Relaxed structures from a DFT study of H at the coincidence interface of Cu(111) with Si-terminated 3C-SiC(111)

They can include metastable forms and reference structures, such as a clean host or a free molecule. Learned potentials proposed many of the starting structures, and made any amorphous part.

A periodic cell (C36Cu90HSi36), relaxed in r2SCAN with the first 31 atoms held:
163
Lattice="8.8487 2.1895 0 -6.3205 6.5684 0 0 0 24.6907" pbc="T T T"
Si -6.311 6.565 21.035
Si -2.102 2.193 21.056
Si 0.854 2.906 21.062
Si 3.801 3.646 21.059
Si -4.214 4.379 21.062
Si -1.255 5.106 21.078
Si 1.691 5.828 21.056
Si -3.354 7.295 21.056
Si -0.404 8.031 21.062
C 4.23 1.941 21.624
C 2.111 4.128 21.624
C 5.064 4.869 21.624
C 1.278 1.195 21.674
C 7.186 2.686 21.674
C -0.829 3.401 21.689
C -2.945 5.589 21.689
C 0.008 6.327 21.689
C 2.941 7.057 21.674
Cu 1.317 2.078 23.549
Cu -1.25 2.238 23.498
Cu 6.401 2.279 23.549
Cu -0.014 4.308 23.487
Cu -2.566 4.429 23.487
Cu -3.741 6.535 23.498
Cu 1.226 6.544 23.498
Cu -6.311 6.565 23.499
Cu -1.185 6.579 23.487
Cu 3.686 6.581 23.549
Cu 3.895 2.175 23.578
Cu 2.481 4.3 23.578
Cu 5.029 4.463 23.578
Cu 0.001 1.456 0.903
Cu 2.565 1.463 0.912
Cu 5.107 1.461 0.904
Cu 1.264 3.62 0.904
Cu -1.271 3.653 0.878
Cu 3.81 3.651 0.92
Cu 6.328 3.666 0.91
Cu 0.026 5.816 0.878
Cu 2.537 5.823 0.911
Cu -5.034 5.859 0.901
Cu -2.495 5.858 0.878
Cu 5.058 5.868 0.904
Cu 1.295 8.018 0.902
Cu 1.295 0.739 2.97
Cu -2.506 2.931 2.966
Cu 0.017 2.92 2.966
Cu 2.557 2.92 2.979
Cu 5.09 2.924 2.977
Cu 7.613 2.923 2.967
Cu -3.76 5.128 2.961
Cu -1.233 5.113 2.953
Cu 1.291 5.102 2.964
Cu 3.82 5.118 2.976
Cu -2.486 7.305 2.963
Cu 0.041 7.295 2.959
Cu 2.562 7.305 2.964
Cu -1.236 2.199 5.031
Cu 1.301 2.197 5.034
Cu 3.837 2.197 5.035
Cu 6.363 2.193 5.026
Cu -2.488 4.393 5.027
Cu 0.04 4.38 5.035
Cu 2.568 4.379 5.034
Cu 5.089 4.389 5.033
Cu -6.279 6.577 5.022
Cu -3.74 6.585 5.027
Cu -1.214 6.575 5.028
Cu 1.31 6.566 5.021
Cu 3.836 6.579 5.024
Cu 0.042 1.468 7.075
Cu 2.586 1.478 7.098
Cu 5.115 1.474 7.099
Cu 1.318 3.644 7.109
Cu -1.219 3.66 7.097
Cu 3.838 3.654 7.115
Cu 6.354 3.661 7.091
Cu 0.06 5.841 7.094
Cu 2.583 5.837 7.081
Cu -4.997 5.853 7.061
Cu -2.462 5.856 7.099
Cu 5.104 5.854 7.095
Cu 1.317 8.029 7.066
Cu 1.32 0.754 9.113
Cu 7.634 2.929 9.108
Cu -3.721 5.157 9.141
Cu 0.079 7.301 9.142
Cu 2.604 7.304 9.099
Cu 0.056 2.906 9.166
Cu 2.579 2.915 9.226
Cu 5.111 2.942 9.188
Cu -2.487 2.952 9.161
Cu -1.194 5.122 9.172
Cu 1.338 5.086 9.155
Cu 3.858 5.123 9.165
Cu -2.449 7.335 9.164
Cu -6.259 6.582 11.105
Cu -1.294 2.147 11.168
Cu 6.403 2.138 11.226
Cu 0.039 4.396 11.21
Cu 1.385 6.532 11.179
Cu -3.74 6.709 11.17
Cu 3.937 6.651 11.189
Cu -2.447 4.427 11.274
Cu 2.655 4.439 11.285
Cu -1.188 6.591 11.274
Cu 3.863 2.227 11.35
Cu 5.122 4.401 11.352
H 0.766 2.991 11.989
Si 2.956 0.734 13.428
Si -4.186 4.375 13.445
Si 6.749 4.352 13.446
Si -1.262 5.104 13.432
Si 1.7 5.839 13.439
Si 2.525 8.749 13.423
Si 3.796 3.634 13.454
Si -0.425 8 13.455
Si 0.826 2.93 13.558
C 1.263 1.219 14.082
C 4.22 1.936 14.117
C 7.164 2.653 14.109
C -0.859 3.401 14.128
C 2.112 4.134 14.111
C 5.064 4.855 14.103
C -2.941 5.599 14.108
C 0.01 6.305 14.112
C 2.967 7.05 14.096
Si 1.267 1.211 15.993
Si 4.22 1.939 16.012
Si 7.165 2.662 16
Si -0.85 3.4 16.018
Si 2.116 4.133 16.016
Si 5.063 4.855 16.007
Si -2.943 5.593 16.002
Si 0.007 6.314 16.006
Si 2.959 7.049 15.992
C -0.419 1.693 16.624
C 2.532 2.425 16.629
C 5.485 3.155 16.634
C -2.53 3.89 16.639
C 0.425 4.612 16.638
C 3.378 5.349 16.63
C -4.63 6.08 16.62
C -1.676 6.804 16.637
C 1.273 7.531 16.626
Si -0.415 1.697 18.52
Si 2.535 2.425 18.529
Si 5.486 3.159 18.53
Si -2.526 3.891 18.537
Si 0.427 4.613 18.537
Si 3.377 5.348 18.529
Si -4.628 6.078 18.518
Si -1.675 6.807 18.535
Si 1.272 7.534 18.52
C 3.799 3.644 19.143
C -6.313 6.563 19.141
C -3.364 7.287 19.15
C -2.095 2.187 19.15
C 0.847 2.906 19.153
C -4.213 4.381 19.153
C -1.257 5.103 19.169
C 1.688 5.836 19.151
C -0.406 8.024 19.153

A periodic cell (C36Cu91HSi36), relaxed in r2SCAN with the first 31 atoms held:
164
Lattice="8.8487 2.1895 0 -6.3205 6.5684 0 0 0 24.6907" pbc="T T T"
Si -6.311 6.565 21.035
Si -2.102 2.193 21.056
Si 0.854 2.906 21.062
Si 3.801 3.646 21.059
Si -4.214 4.379 21.062
Si -1.255 5.106 21.078
Si 1.691 5.828 21.056
Si -3.354 7.295 21.056
Si -0.404 8.031 21.062
C 4.23 1.941 21.624
C 2.111 4.128 21.624
C 5.064 4.869 21.624
C 1.278 1.195 21.674
C 7.186 2.686 21.674
C -0.829 3.401 21.689
C -2.945 5.589 21.689
C 0.008 6.327 21.689
C 2.941 7.057 21.674
Cu 1.317 2.078 23.549
Cu -1.25 2.238 23.498
Cu 6.401 2.279 23.549
Cu -0.014 4.308 23.487
Cu -2.566 4.429 23.487
Cu -3.741 6.535 23.498
Cu 1.226 6.544 23.498
Cu -6.311 6.565 23.499
Cu -1.185 6.579 23.487
Cu 3.686 6.581 23.549
Cu 3.895 2.175 23.578
Cu 2.481 4.3 23.578
Cu 5.029 4.463 23.578
Cu -0.004 1.434 0.899
Cu 2.56 1.441 0.907
Cu 5.101 1.44 0.901
Cu -1.276 3.633 0.876
Cu 1.259 3.6 0.901
Cu 3.804 3.63 0.918
Cu 6.322 3.647 0.911
Cu -5.039 5.836 0.901
Cu -2.501 5.838 0.875
Cu 0.02 5.796 0.875
Cu 2.532 5.803 0.907
Cu 5.053 5.849 0.903
Cu 1.29 7.997 0.898
Cu -1.246 5.072 2.948
Cu 1.285 0.696 2.963
Cu -2.517 2.892 2.964
Cu 0.007 2.878 2.958
Cu 2.545 2.879 2.972
Cu 5.078 2.883 2.972
Cu 7.602 2.883 2.962
Cu -3.769 5.086 2.961
Cu 1.28 5.062 2.957
Cu 3.809 5.077 2.972
Cu -2.497 7.264 2.958
Cu 0.029 7.255 2.955
Cu 2.55 7.263 2.961
Cu -1.249 2.139 5.024
Cu 1.284 2.133 5.023
Cu 3.818 2.136 5.026
Cu 6.346 2.135 5.019
Cu -2.504 4.332 5.031
Cu 0.021 4.317 5.022
Cu 2.55 4.317 5.023
Cu 5.074 4.33 5.026
Cu -3.757 6.523 5.021
Cu -1.233 6.514 5.021
Cu 1.291 6.504 5.014
Cu 3.817 6.519 5.019
Cu 2.554 8.705 5.014
Cu 0.022 1.386 7.067
Cu 2.567 1.394 7.093
Cu 5.095 1.394 7.085
Cu -1.241 3.577 7.098
Cu 1.294 3.563 7.091
Cu 3.82 3.577 7.096
Cu 6.337 3.585 7.08
Cu -5.016 5.777 7.062
Cu -2.485 5.778 7.098
Cu 0.034 5.752 7.079
Cu 2.559 5.755 7.072
Cu 5.077 5.776 7.092
Cu 1.299 7.95 7.054
Cu 1.299 0.658 9.119
Cu 0.017 2.813 9.147
Cu 7.596 2.826 9.1
Cu 1.305 4.985 9.141
Cu -3.743 5.054 9.14
Cu 0.054 7.185 9.112
Cu 2.586 7.208 9.09
Cu -2.524 2.847 9.157
Cu 2.574 2.829 9.177
Cu 5.087 2.839 9.165
Cu -1.22 5.013 9.174
Cu 3.819 5.02 9.163
Cu -2.462 7.232 9.166
Cu 1.381 6.385 11.142
Cu -6.264 6.512 11.12
Cu 6.296 2.004 11.177
Cu -1.29 2.086 11.181
Cu 1.256 2.129 11.235
Cu -1.236 6.424 11.249
Cu -3.772 6.54 11.203
Cu 3.922 6.483 11.178
Cu -2.483 4.3 11.27
Cu 0.038 4.27 11.271
Cu 2.598 4.277 11.337
Cu 5.105 4.25 11.321
Cu 3.817 2.082 11.368
H 1.399 7.899 11.917
Si 2.945 0.751 13.449
Si -2.097 2.195 13.44
Si 0.842 2.956 13.447
Si -4.185 4.394 13.436
Si -1.259 5.122 13.425
Si 0.019 0.028 13.491
Si 5.886 1.466 13.473
Si 3.802 3.662 13.466
Si 1.706 5.848 13.451
C 1.271 1.251 14.118
C 4.211 1.959 14.123
C 7.168 2.682 14.111
C -0.843 3.423 14.109
C 2.117 4.152 14.118
C 5.07 4.878 14.108
C -2.938 5.616 14.108
C 0.011 6.333 14.102
C 2.969 7.071 14.099
Si 1.271 1.235 16.012
Si 4.218 1.956 16.02
Si 7.169 2.683 16.004
Si -0.838 3.417 16.005
Si 2.118 4.148 16.015
Si 5.067 4.873 16.009
Si -2.94 5.608 16.004
Si 0.009 6.332 16.002
Si 2.964 7.065 15.997
C -0.417 1.713 16.63
C 2.535 2.444 16.642
C 5.487 3.17 16.635
C -2.521 3.905 16.635
C 0.428 4.63 16.635
C 3.382 5.364 16.632
C -4.627 6.096 16.626
C -1.674 6.82 16.636
C 1.275 7.548 16.624
Si -0.414 1.708 18.523
Si 2.537 2.436 18.536
Si 5.487 3.168 18.532
Si -2.522 3.9 18.535
Si 0.428 4.623 18.535
Si 3.379 5.357 18.53
Si -4.626 6.087 18.521
Si -1.673 6.815 18.535
Si 1.273 7.544 18.519
C 0.008 0.003 19.142
C 3.801 3.653 19.146
C 5.916 1.464 19.153
C -2.094 2.196 19.152
C 0.848 2.916 19.155
C -4.21 4.389 19.154
C -1.255 5.112 19.169
C 1.69 5.845 19.151
C -3.362 7.296 19.152

A periodic cell (C36Cu91HSi36), relaxed in r2SCAN with the first 31 atoms held:
164
Lattice="8.8487 2.1895 0 -6.3205 6.5684 0 0 0 24.6907" pbc="T T T"
Si -6.311 6.565 21.035
Si -2.102 2.193 21.056
Si 0.854 2.906 21.062
Si 3.801 3.646 21.059
Si -4.214 4.379 21.062
Si -1.255 5.106 21.078
Si 1.691 5.828 21.056
Si -3.354 7.295 21.056
Si -0.404 8.031 21.062
C 4.23 1.941 21.624
C 2.111 4.128 21.624
C 5.064 4.869 21.624
C 1.278 1.195 21.674
C 7.186 2.686 21.674
C -0.829 3.401 21.689
C -2.945 5.589 21.689
C 0.008 6.327 21.689
C 2.941 7.057 21.674
Cu 1.317 2.078 23.549
Cu -1.25 2.238 23.498
Cu 6.401 2.279 23.549
Cu -0.014 4.308 23.487
Cu -2.566 4.429 23.487
Cu -3.741 6.535 23.498
Cu 1.226 6.544 23.498
Cu -6.311 6.565 23.499
Cu -1.185 6.579 23.487
Cu 3.686 6.581 23.549
Cu 3.895 2.175 23.578
Cu 2.481 4.3 23.578
Cu 5.029 4.463 23.578
Cu -0.022 1.455 0.894
Cu 2.544 1.463 0.904
Cu 5.085 1.459 0.898
Cu 1.242 3.622 0.895
Cu -1.293 3.653 0.87
Cu 3.787 3.652 0.915
Cu 6.305 3.666 0.905
Cu 0.004 5.816 0.871
Cu 2.514 5.824 0.902
Cu -5.057 5.858 0.896
Cu -2.518 5.858 0.871
Cu 5.035 5.871 0.899
Cu 1.273 8.017 0.896
Cu -0.026 2.919 2.947
Cu -1.281 5.112 2.937
Cu 1.246 5.103 2.95
Cu -0.004 7.293 2.948
Cu 1.251 0.738 2.953
Cu -2.551 2.933 2.952
Cu 2.511 2.922 2.963
Cu 5.046 2.924 2.962
Cu 7.569 2.922 2.953
Cu -3.806 5.127 2.953
Cu 3.774 5.119 2.965
Cu -2.532 7.304 2.95
Cu 2.517 7.303 2.955
Cu -1.298 2.199 5.005
Cu 1.235 2.195 5.009
Cu 3.771 2.2 5.006
Cu 6.3 2.192 5.004
Cu 8.827 2.196 5.003
Cu -2.558 4.391 5.015
Cu -0.033 4.381 5.006
Cu 2.5 4.381 5.015
Cu 5.025 4.39 5.011
Cu -3.81 6.583 5.01
Cu -1.285 6.572 5.007
Cu 1.243 6.563 5.006
Cu 3.768 6.578 5.016
Cu -0.041 1.467 7.047
Cu 1.236 8.026 7.039
Cu 2.504 1.479 7.063
Cu 5.028 1.473 7.057
Cu 1.22 3.649 7.068
Cu -1.313 3.654 7.072
Cu 3.754 3.662 7.079
Cu 6.275 3.661 7.056
Cu -0.036 5.834 7.065
Cu 2.491 5.835 7.073
Cu -5.084 5.854 7.057
Cu -2.561 5.853 7.079
Cu 5.01 5.851 7.086
Cu 1.228 0.764 9.091
Cu -2.605 2.935 9.14
Cu -0.073 2.92 9.122
Cu 2.473 2.941 9.137
Cu 4.996 2.942 9.125
Cu 7.542 2.926 9.069
Cu -3.836 5.144 9.139
Cu -1.316 5.096 9.134
Cu 1.213 5.087 9.137
Cu -2.552 7.333 9.128
Cu -0.025 7.284 9.095
Cu 2.498 7.306 9.094
Cu 3.734 5.12 9.169
Cu 6.288 2.215 11.061
Cu 8.815 2.208 11.106
Cu -1.352 6.498 11.147
Cu 1.307 6.529 11.147
Cu -1.38 2.173 11.171
Cu 1.141 2.257 11.182
Cu 3.805 6.615 11.217
Cu -3.843 6.664 11.177
Cu 3.673 2.234 11.258
Cu -2.596 4.384 11.264
Cu -0.083 4.387 11.265
Cu 2.477 4.405 11.346
Cu 4.989 4.368 11.329
H -0.463 7.653 12.112
Si -2.089 2.18 13.441
Si 0.852 2.935 13.442
Si -4.167 4.373 13.446
Si -1.239 5.106 13.43
Si 1.722 5.845 13.442
Si -6.286 6.563 13.432
Si -3.359 7.3 13.435
Si 3.815 3.646 13.452
Si -0.396 8.01 13.661
C 1.282 1.227 14.1
C 4.225 1.943 14.128
C 7.197 2.672 14.121
C -0.83 3.404 14.112
C 2.128 4.136 14.107
C 5.081 4.858 14.114
C -2.919 5.601 14.107
C 2.988 7.054 14.104
C 0.035 6.297 14.152
Si 1.282 1.217 15.996
Si 4.224 1.943 16.031
Si 7.191 2.673 16.021
Si -0.827 3.402 16.007
Si 2.128 4.134 16.01
Si 5.077 4.86 16.012
Si -2.927 5.594 16.004
Si 0.028 6.304 16.035
Si 2.978 7.051 15.999
C -0.401 1.701 16.633
C 2.542 2.43 16.638
C 5.499 3.157 16.638
C -2.511 3.891 16.636
C 0.442 4.606 16.649
C 3.391 5.35 16.633
C -4.614 6.083 16.625
C -1.663 6.806 16.644
C 1.29 7.534 16.634
Si -0.406 1.7 18.526
Si 2.542 2.428 18.535
Si 5.494 3.16 18.535
Si -2.516 3.892 18.536
Si 0.436 4.611 18.543
Si 3.385 5.348 18.531
Si -4.619 6.079 18.52
Si -1.667 6.807 18.541
Si 1.282 7.536 18.526
C 3.806 3.646 19.146
C -6.305 6.565 19.143
C -2.087 2.189 19.152
C 0.855 2.907 19.159
C -4.205 4.382 19.153
C -1.25 5.104 19.17
C 1.696 5.837 19.153
C -3.357 7.289 19.152
C -0.398 8.025 19.155

A periodic cell (C36Cu91HSi36), relaxed in r2SCAN with the first 31 atoms held:
164
Lattice="8.8487 2.1895 0 -6.3205 6.5684 0 0 0 24.6907" pbc="T T T"
Si -6.311 6.565 21.035
Si -2.102 2.193 21.056
Si 0.854 2.906 21.062
Si 3.801 3.646 21.059
Si -4.214 4.379 21.062
Si -1.255 5.106 21.078
Si 1.691 5.828 21.056
Si -3.354 7.295 21.056
Si -0.404 8.031 21.062
C 4.23 1.941 21.624
C 2.111 4.128 21.624
C 5.064 4.869 21.624
C 1.278 1.195 21.674
C 7.186 2.686 21.674
C -0.829 3.401 21.689
C -2.945 5.589 21.689
C 0.008 6.327 21.689
C 2.941 7.057 21.674
Cu 1.317 2.078 23.549
Cu -1.25 2.238 23.498
Cu 6.401 2.279 23.549
Cu -0.014 4.308 23.487
Cu -2.566 4.429 23.487
Cu -3.741 6.535 23.498
Cu 1.226 6.544 23.498
Cu -6.311 6.565 23.499
Cu -1.185 6.579 23.487
Cu 3.686 6.581 23.549
Cu 3.895 2.175 23.578
Cu 2.481 4.3 23.578
Cu 5.029 4.463 23.578
Cu 0.008 1.464 0.896
Cu 2.573 1.471 0.904
Cu 5.116 1.469 0.899
Cu 1.271 3.63 0.898
Cu -1.263 3.662 0.871
Cu 3.819 3.659 0.914
Cu 6.337 3.675 0.903
Cu 0.034 5.825 0.872
Cu 2.545 5.831 0.905
Cu -5.027 5.867 0.894
Cu -2.488 5.868 0.87
Cu 5.066 5.878 0.895
Cu 1.302 8.026 0.896
Cu -3.746 5.143 2.947
Cu -1.22 5.132 2.938
Cu 1.309 0.755 2.954
Cu -2.492 2.949 2.951
Cu 0.031 2.938 2.951
Cu 2.573 2.937 2.963
Cu 5.107 2.941 2.965
Cu 7.627 2.939 2.957
Cu 1.307 5.121 2.952
Cu 3.838 5.135 2.963
Cu -2.471 7.321 2.951
Cu 0.056 7.312 2.953
Cu 2.577 7.32 2.954
Cu 0.061 0.031 5.004
Cu -1.214 2.226 5.009
Cu 1.321 2.22 5.005
Cu 3.863 2.221 5.012
Cu 6.387 2.219 5.018
Cu -2.465 4.42 5.007
Cu 0.06 4.411 5.01
Cu 2.594 4.403 5.008
Cu 5.118 4.414 5.016
Cu -3.723 6.606 5.004
Cu -1.193 6.602 5.015
Cu 1.332 6.591 5.012
Cu 3.856 6.602 5.009
Cu 0.069 1.5 7.043
Cu -4.972 5.884 7.046
Cu 2.616 1.507 7.057
Cu 5.147 1.51 7.087
Cu -1.192 3.7 7.07
Cu 1.346 3.682 7.059
Cu 3.88 3.689 7.08
Cu 6.394 3.698 7.078
Cu -2.441 5.895 7.071
Cu 0.087 5.877 7.08
Cu 2.614 5.863 7.062
Cu 5.136 5.891 7.069
Cu 1.349 8.061 7.059
Cu 1.357 0.78 9.073
Cu -2.452 2.993 9.142
Cu 0.071 2.967 9.1
Cu 2.647 2.977 9.126
Cu 7.674 2.961 9.098
Cu 1.375 5.13 9.129
Cu -3.684 5.191 9.118
Cu -1.177 5.179 9.138
Cu 3.908 5.163 9.136
Cu 0.121 7.34 9.141
Cu 2.644 7.329 9.09
Cu -2.408 7.375 9.14
Cu 5.163 2.982 9.174
Cu 0.099 0.033 11.108
Cu 1.387 2.233 11.071
Cu -1.244 2.194 11.155
Cu 6.427 2.179 11.229
Cu 0.07 4.511 11.158
Cu 1.442 6.582 11.176
Cu -3.681 6.698 11.167
Cu 3.987 6.659 11.172
Cu 3.891 2.276 11.334
Cu -2.4 4.477 11.259
Cu 2.698 4.475 11.257
Cu -1.154 6.649 11.264
Cu 5.181 4.438 11.351
H 0.46 3.063 12.093
Si 6.743 4.348 13.446
Si -4.194 4.367 13.442
Si -1.266 5.092 13.433
Si 1.69 5.829 13.431
Si -3.377 7.292 13.441
Si -0.438 7.994 13.447
Si 2.516 8.731 13.433
Si 3.793 3.637 13.45
Si 0.825 2.907 13.652
C 1.254 1.191 14.121
C 4.206 1.933 14.113
C 7.154 2.646 14.105
C 2.108 4.129 14.121
C 5.059 4.851 14.108
C -2.946 5.589 14.112
C 0.002 6.3 14.109
C 2.96 7.036 14.101
C -0.871 3.394 14.154
Si 1.26 1.197 16.021
Si 4.211 1.935 16.011
Si 7.158 2.657 16
Si -0.862 3.396 16.036
Si 2.111 4.13 16.028
Si 5.058 4.852 16.01
Si -2.948 5.587 16.007
Si 0 6.31 16.005
Si 2.953 7.042 15.996
C -0.428 1.687 16.634
C 2.525 2.42 16.637
C 5.478 3.15 16.633
C -2.539 3.887 16.649
C 0.418 4.609 16.643
C 3.374 5.344 16.636
C -4.635 6.068 16.632
C -1.683 6.801 16.636
C 1.267 7.526 16.625
Si -0.42 1.693 18.527
Si 2.532 2.423 18.534
Si 5.482 3.156 18.531
Si -2.531 3.888 18.543
Si 0.423 4.612 18.541
Si 3.373 5.344 18.534
Si -4.631 6.072 18.525
Si -1.678 6.805 18.535
Si 1.268 7.532 18.52
C 3.796 3.641 19.145
C 2.532 8.749 19.143
C -2.099 2.184 19.153
C 0.844 2.904 19.155
C -1.261 5.102 19.17
C 1.685 5.834 19.152
C 4.632 6.567 19.158
C -3.367 7.284 19.152
C -0.409 8.022 19.153

A slab (C36Cu91HSi36, net moment 5.5 μB), relaxed in r2SCAN with the first 31 atoms held:
164
Lattice="8.8487 2.1895 0 -6.3205 6.5684 0 0 0 35.41" pbc="T T F"
Si -2.102 2.193 14.074
Si 0.854 2.906 14.081
Si 3.801 3.646 14.077
Si -4.214 4.379 14.081
Si -1.255 5.105 14.096
Si 1.691 5.828 14.074
Si -6.311 6.565 14.053
Si -3.354 7.295 14.074
Si -0.404 8.031 14.081
C 4.23 1.941 14.643
C 2.111 4.127 14.643
C 5.064 4.869 14.643
C 1.278 1.195 14.693
C 7.186 2.686 14.693
C -0.829 3.401 14.708
C -2.944 5.589 14.708
C 0.008 6.327 14.708
C 2.941 7.057 14.693
Cu -1.25 2.238 16.516
Cu -0.014 4.308 16.505
Cu -2.566 4.429 16.505
Cu -3.741 6.535 16.516
Cu 1.226 6.544 16.516
Cu -6.311 6.565 16.517
Cu -1.185 6.579 16.505
Cu 1.317 2.078 16.568
Cu 3.895 2.175 16.596
Cu 6.401 2.278 16.568
Cu 2.481 4.3 16.596
Cu 5.029 4.463 16.596
Cu 3.686 6.581 16.568
H 0.849 2.922 4.979
Si -2.096 2.19 6.512
Si 0.851 2.918 6.466
Si 3.797 3.646 6.51
Si -4.203 4.375 6.506
Si -1.253 5.102 6.51
Si 1.693 5.831 6.514
Si -6.31 6.569 6.511
Si -3.363 7.298 6.514
Si -0.414 8.024 6.51
C 1.271 1.223 7.111
C 4.223 1.943 7.122
C 7.171 2.673 7.112
C -0.826 3.401 7.116
C 2.108 4.126 7.118
C 5.065 4.862 7.117
C -2.94 5.593 7.112
C 0.008 6.322 7.117
C 2.958 7.052 7.108
Si 1.273 1.215 9.014
Si 4.223 1.943 9.028
Si 7.172 2.674 9.022
Si -0.834 3.403 9.019
Si 2.114 4.131 9.019
Si 5.065 4.863 9.025
Si -2.94 5.592 9.024
Si 0.009 6.32 9.027
Si 2.959 7.051 9.019
C -0.412 1.699 9.639
C 2.536 2.428 9.645
C 5.489 3.16 9.644
C -2.518 3.891 9.645
C 0.429 4.618 9.649
C 3.377 5.349 9.64
C -4.627 6.08 9.634
C -1.675 6.807 9.649
C 1.274 7.539 9.638
Si -0.412 1.701 11.538
Si 2.538 2.428 11.547
Si 5.488 3.161 11.548
Si 3.378 5.348 11.546
Si -4.625 6.078 11.537
Si 1.273 7.538 11.54
Si -2.521 3.892 11.551
Si 0.429 4.616 11.552
Si -1.674 6.808 11.554
C -2.092 2.188 12.164
C 0.85 2.909 12.168
C 3.801 3.646 12.157
C -4.21 4.381 12.165
C -1.255 5.105 12.182
C 1.69 5.839 12.164
C -6.311 6.565 12.155
C -3.363 7.289 12.164
C -0.406 8.026 12.167
Cu -0.008 1.45 18.612
Cu 2.555 1.457 18.62
Cu 5.098 1.454 18.613
Cu -1.278 3.649 18.587
Cu 1.256 3.617 18.613
Cu 3.802 3.644 18.629
Cu 6.32 3.659 18.621
Cu 0.018 5.812 18.586
Cu 2.531 5.817 18.621
Cu -5.043 5.852 18.612
Cu -2.505 5.853 18.586
Cu 5.051 5.863 18.614
Cu 1.287 8.011 18.612
Cu 1.27 0.724 20.68
Cu -2.525 2.917 20.675
Cu -0.004 2.907 20.672
Cu 2.532 2.909 20.686
Cu 5.068 2.908 20.688
Cu 7.592 2.908 20.681
Cu -3.783 5.112 20.673
Cu -1.257 5.101 20.66
Cu 1.268 5.093 20.674
Cu 3.8 5.103 20.688
Cu -2.513 7.291 20.674
Cu 0.017 7.282 20.672
Cu 2.539 7.289 20.681
Cu -1.264 2.177 22.739
Cu 1.263 2.176 22.741
Cu 3.796 2.176 22.74
Cu 6.327 2.173 22.741
Cu -2.525 4.369 22.735
Cu -0.001 4.365 22.735
Cu 2.53 4.367 22.74
Cu 5.061 4.367 22.74
Cu -3.786 6.558 22.739
Cu -1.258 6.554 22.735
Cu 1.269 6.552 22.739
Cu 3.798 6.559 22.741
Cu 2.532 8.744 22.744
Cu -0.002 1.448 24.804
Cu 2.527 1.448 24.803
Cu 5.056 1.447 24.805
Cu -1.266 3.637 24.802
Cu 1.263 3.637 24.804
Cu 3.792 3.637 24.803
Cu 6.319 3.636 24.804
Cu -5.055 5.828 24.805
Cu -2.527 5.827 24.803
Cu 0 5.825 24.804
Cu 2.529 5.827 24.805
Cu 5.056 5.827 24.803
Cu 1.264 8.014 24.806
Cu 1.259 0.713 26.86
Cu -2.532 2.9 26.861
Cu -0.005 2.901 26.86
Cu 2.524 2.9 26.861
Cu 5.052 2.9 26.861
Cu 7.579 2.899 26.861
Cu -3.795 5.09 26.86
Cu -1.268 5.089 26.861
Cu 1.261 5.089 26.862
Cu 3.789 5.09 26.861
Cu -2.533 7.279 26.861
Cu -0.004 7.277 26.862
Cu 2.526 7.28 26.861
Cu -1.268 2.168 28.902
Cu 1.259 2.17 28.902
Cu 3.788 2.169 28.903
Cu 6.315 2.168 28.903
Cu -2.532 4.358 28.903
Cu -0.003 4.359 28.903
Cu 2.525 4.359 28.904
Cu 5.053 4.357 28.904
Cu -3.797 6.548 28.901
Cu -1.268 6.547 28.904
Cu 1.261 6.548 28.903
Cu 3.789 6.548 28.903
Cu 2.523 8.737 28.902
